Crystal record: PbZnBr2I2 (C2/m)

This crystal was built from PbCdBr2I2 (C2/m; itself a constructed crystal) by replacing Cd by Zn.

r2SCAN+D3(BJ): meta-GGA DFT, gave the structure
HSE06+D3(BJ): hybrid DFT, relaxed for itself
rVV10: plane-wave DFT, relaxed for itself

Computing times, on virtual CPUs of a shared AMD EPYC server
Method | k-points | One run
r2SCAN+D3(BJ) | 6×4×6 | 65 s on 1 CPU
rVV10 | 6×4×6 | 36 s on 1 CPU
r2SCAN+rVV10 | 6×4×6 | 30 s on 1 CPU
DD-PBE0 | 3×2×3 | 35 s on 1 CPU
HSE06+D3(BJ) | 4×2×4 | 52 s on 1 CPU
One run is the wall time to compute the 6-atom cell from scratch, at fixed geometry with those k-points, plus any analysis of its bands, orbitals and charges, which differs between methods. One run of DD-PBE0 leaves out the run for its permittivity. Semilocal runs correct the energies, forces and stresses of HSE06+D3(BJ) for a coarse k-mesh, and a single run's time leaves them out.

Spin-orbit coupling is left out of the properties listed below, though the crystal holds I and Pb. The formation energy's elemental references include the Br2 molecule and the I2 molecule. HSE06+D3(BJ): In tests on layered crystals, this functional made a layer's own lattice about 1% too small, and put the layers about 3% too close. The HSE06+D3(BJ) k-mesh is coarse, which can put its gap about 0.05 eV off.

The crystal is monoclinic, C2/m (No. 12), with a = 14.783 Å, b = 4.160 Å, c = 7.513 Å, β = 118.8°. Its sites are Br 4i (0.6175, 0, 0.322); Zn 2d (0, 1/2, 1/2); I 4i (0.1308, 0, 0.761); Pb 2a (0, 0, 0).

At 0 K, r2SCAN+D3(BJ) finds no imaginary vibration at the zone centre.

Band gap (eV): r2SCAN+D3(BJ) gives 2.62, HSE06+D3(BJ) gives 3.07, rVV10 gives 1.86
Formation energy (eV/atom): r2SCAN+D3(BJ) gives −1.008, HSE06+D3(BJ) gives −1.019, rVV10 gives −0.984
Volume per atom (Å³): r2SCAN+D3(BJ) gives 33.73, HSE06+D3(BJ) gives 32.11, rVV10 gives 34.02
Bulk modulus (GPa): HSE06+D3(BJ) gives 21, rVV10 gives 21
Harmonic-mean electron mass (m_e): r2SCAN+D3(BJ) gives 0.723, rVV10 gives 0.343
Harmonic-mean hole mass (m_e): r2SCAN+D3(BJ) gives 0.70, HSE06+D3(BJ) gives 0.63, rVV10 gives 0.62

In r2SCAN+D3(BJ) the gap is indirect; the valence edge is mainly I p and Br p; the conduction edge is mainly Zn s and I p.